Relaxed structures: In0.1875Al0.125Ga0.6875As/In0.25Al0.25Ga0.5As on GaAs(001)

Each layer is strained to the substrate's lattice, and an alloy is one quasirandom cell.

A superlattice of the two layers (Al8As48Ga29In11), relaxed in r2SCAN:
96
Lattice="7.9917 0 0 0 7.9917 0 0 0 35.0423" pbc="T T T"
In 4.011 0.034 0.734
In 7.975 0.03 0.727
Ga 7.977 3.973 0.698
Ga 4.011 3.971 0.773
As 1.968 3.988 2.148
As 6.025 3.964 2.183
As 1.994 0.003 2.341
As 5.997 0.018 2.378
Ga 1.974 5.94 3.648
Ga 1.972 2.047 3.66
Ga 6.02 2.045 3.701
Ga 6.017 5.938 3.654
As 3.986 2.099 5.039
As 3.994 5.888 5.019
As 0.01 2.003 5.137
As 0 5.982 5.114
Ga 0.004 3.998 6.539
Ga 3.993 3.999 6.533
In 3.991 7.984 6.546
Al 0.003 7.982 6.56
As 1.999 3.988 7.948
As 5.993 3.995 7.943
As 1.901 7.985 8.084
As 6.086 7.989 8.078
Al 1.981 2.038 9.422
Ga 6.009 2.046 9.425
Ga 1.983 5.937 9.421
Ga 6.009 5.942 9.423
As 0.004 2.107 10.85
As 3.992 2.079 10.808
As 0.002 5.885 10.847
As 3.994 5.913 10.807
Ga 3.994 3.998 12.309
Ga 0.001 3.999 12.376
In 0.003 7.989 12.356
In 3.993 7.989 12.36
As 2.023 3.999 13.778
As 5.967 4.007 13.763
As 1.995 7.99 13.994
As 5.996 7.981 13.979
Ga 5.979 2.057 15.249
Ga 2.011 2.057 15.288
Ga 2.012 5.935 15.298
Ga 5.978 5.934 15.291
As 7.969 2.115 16.643
As 4.017 2.028 16.698
As 7.987 5.876 16.68
As 3.998 5.97 16.739
Ga 4.014 0.023 18.109
In 7.957 0.016 18.157
Ga 4.012 3.98 18.157
Ga 7.965 3.977 18.196
As 2.016 3.909 19.545
As 2.109 0.096 19.595
As 5.963 3.995 19.638
As 5.863 7.991 19.696
Ga 2.063 2.015 21.072
Al 5.94 2.011 21.08
In 2.064 5.984 21.086
Al 5.926 5.98 21.086
As 0.007 1.996 22.382
As 7.893 5.997 22.474
As 4.001 2.008 22.603
As 4.093 5.993 22.699
Al 4.008 0.024 24.077
In 7.982 0.026 24.062
Ga 4.005 3.979 24.07
In 7.981 3.971 24.06
As 2.093 0.003 25.588
As 5.899 0.01 25.606
As 2.1 3.995 25.576
As 5.889 3.988 25.593
Ga 2.053 2.005 26.998
Ga 5.946 2.007 26.994
Ga 2.055 5.989 27
Al 5.949 5.988 26.995
As 7.984 2.068 28.317
As 0.001 5.918 28.333
As 4.013 1.987 28.472
As 4.005 6.011 28.491
Ga 7.978 3.981 29.81
Ga 4.009 0.017 29.926
In 7.967 0.009 29.886
Ga 4.01 3.987 29.866
As 1.985 3.916 31.21
As 6.007 3.998 31.289
As 2.079 0.093 31.384
As 5.903 7.986 31.471
Ga 2.012 2.066 32.79
Al 5.98 2.055 32.787
In 2.017 5.94 32.816
Al 5.978 5.933 32.802
As 3.999 2.121 34.224
As 7.99 2.091 34.185
As 4.102 5.881 34.334
As 7.891 5.908 34.288
